Relaxed point defects in HfTi3N4 (Cmmm)

Each is one defect in a periodic cell, named by the atoms that it adds and removes. Nearby atoms may have rearranged, and its site needn't be the most stable one. Unless it was free, the lattice is the bulk crystal's, which may come from another functional.

Br in place of one N atom (BrHf12N47Ti36), relaxed in r2SCAN:
96
Lattice="6.0981 -8.6307 0 6.0981 8.6307 0 -6.0981 0 9.1806" pbc="T T T"
Br 6.101 -6.369 0.001
Hf 3.07 -4.333 0.001
Hf 9.132 -4.334 0.001
Ti 6.101 -3.975 0.001
N 3.051 -2.13 0.001
N 6.101 -2.059 0.001
N 9.15 -2.13 0.001
Ti 3.043 0.021 0.001
Hf 6.101 0.017 0.001
Ti 9.159 0.02 0.001
N 3.054 2.117 0.001
N 9.148 2.116 0.001
N 6.099 2.206 0.001
Ti 6.101 4.329 0.001
N 6.101 6.346 0.001
Hf 6.101 8.371 0.001
N 4.62 -4.307 1.53
N 7.582 -4.306 1.53
Ti 4.573 -2.134 1.533
Ti 7.628 -2.134 1.533
N 1.574 -0.019 1.528
N 4.536 0.02 1.541
N 7.666 0.02 1.542
N 10.627 -0.019 1.528
Ti 4.606 2.179 1.527
Ti 7.595 2.179 1.525
N 4.619 4.315 1.535
N 7.582 4.315 1.535
Ti 1.548 -2.176 1.565
Ti 4.555 6.456 1.564
Ti 4.347 -6.538 1.734
Ti 1.755 2.095 1.734
Ti 6.101 -4.316 3.032
Hf 0.003 0.004 3.046
N 2.974 -6.504 3.12
Hf 3.047 -4.291 3.068
N 0.003 -2.194 3.073
N 6.101 -2.183 3.056
N 3.062 -2.123 3.072
Ti 3.046 -0.019 3.065
Hf 6.101 0.007 3.071
Ti 9.155 -0.02 3.066
N 3.131 2.127 3.12
N 0.002 2.181 3.053
N 6.101 2.196 3.07
Hf 3.057 4.339 3.068
Ti 6.101 4.31 3.071
N 3.041 6.507 3.072
Ti 1.548 -6.469 4.557
N 1.477 -4.31 4.601
N 4.626 -4.31 4.581
Ti -1.51 -2.158 4.593
Ti 1.516 -2.158 4.593
Ti 4.589 -2.159 4.589
Ti 7.614 -2.158 4.589
N -1.558 -0.01 4.584
N 1.564 -0.011 4.585
N 4.54 -0.01 4.598
N 7.662 -0.011 4.598
Ti -1.541 2.162 4.627
Ti 1.548 2.161 4.625
Ti 4.557 2.162 4.555
N 1.477 4.321 4.582
N 4.626 4.32 4.601
N 3.131 -6.503 6.063
Hf 3.057 -4.291 6.114
N 0.003 -2.183 6.126
N 6.101 -2.194 6.11
N 3.041 -2.124 6.111
Ti -3.051 -0.019 6.117
Hf 0.002 0.007 6.112
Ti 3.056 -0.02 6.117
Hf 6.101 0.004 6.137
N 2.974 2.127 6.063
N 0.003 2.196 6.113
N 6.1 2.181 6.129
Ti 0.002 4.309 6.112
Hf 3.047 4.34 6.114
N 3.062 6.507 6.111
Ti 0.003 -4.317 6.151
Ti 1.756 -6.536 7.448
Ti 4.346 2.093 7.449
Ti 4.555 -2.175 7.618
Ti -1.525 -2.134 7.65
Ti 1.53 -2.134 7.649
N -1.562 0.02 7.641
N 1.567 0.02 7.641
N -1.479 4.315 7.648
N 1.484 4.315 7.647
Ti 1.548 6.455 7.618
N -1.479 -4.307 7.652
N 1.484 -4.306 7.652
N -4.524 -0.019 7.655
N 4.529 -0.018 7.654
Ti -1.492 2.179 7.656
Ti 1.496 2.18 7.658
